Relaxed structures: Li2RaSnSe4

In Li2RaSnSe4, a fraction x of the Li atoms was replaced by Na. Every composition used one cell of 8 atoms with 2 of these sites, and the atoms and the lattice relaxed.

Li2RaSnSe4 (I-42m), relaxed in r2SCAN+D3(BJ) (our DFT code):
{"group": "I-42m", "cell": {"a": 7.151, "c": 8.677}, "sites": [["Li", "4d", 0, 0.5, 0.25], ["Ra", "2a", 0, 0, 0], ["Se", "8i", 0.2024, 0.2024, 0.329], ["Sn", "2b", 0, 0, 0.5]]}

Li2RaSnSe4 (I-42m), relaxed in mBEEF (VASP):
{"group": "I-42m", "cell": {"a": 7.111, "c": 9.007}, "sites": [["Li", "4d", 0, 0.5, 0.25], ["Ra", "2a", 0, 0, 0], ["Se", "8i", 0.202, 0.202, 0.3321], ["Sn", "2b", 0, 0, 0.5]]}

NaLiRaSnSe4 (I-4), relaxed in r2SCAN+D3(BJ) (our DFT code):
{"group": "I-4", "cell": {"a": 7.351, "c": 8.536}, "sites": [["Li", "2d", 0, 0.5, 0.75], ["Na", "2c", 0, 0.5, 0.25], ["Ra", "2a", 0, 0, 0], ["Se", "8g", 0.1849, 0.7851, 0.668], ["Sn", "2b", 0, 0, 0.5]]}

NaLiRaSnSe4 (I-4), relaxed in mBEEF (VASP):
{"group": "I-4", "cell": {"a": 7.342, "c": 8.805}, "sites": [["Li", "2d", 0, 0.5, 0.75], ["Na", "2c", 0, 0.5, 0.25], ["Ra", "2a", 0, 0, 0], ["Se", "8g", 0.1833, 0.7854, 0.6658], ["Sn", "2b", 0, 0, 0.5]]}

Na2RaSnSe4 (I-42m), relaxed in r2SCAN+D3(BJ) (our DFT code):
{"group": "I-42m", "cell": {"a": 7.584, "c": 8.44}, "sites": [["Na", "4d", 0, 0.5, 0.25], ["Ra", "2a", 0, 0, 0], ["Se", "8i", 0.1958, 0.1958, 0.3326], ["Sn", "2b", 0, 0, 0.5]]}

Na2RaSnSe4 (I-42m), relaxed in mBEEF (VASP):
{"group": "I-42m", "cell": {"a": 7.608, "c": 8.652}, "sites": [["Na", "4d", 0, 0.5, 0.25], ["Ra", "2a", 0, 0, 0], ["Se", "8i", 0.1938, 0.1938, 0.3335], ["Sn", "2b", 0, 0, 0.5]]}
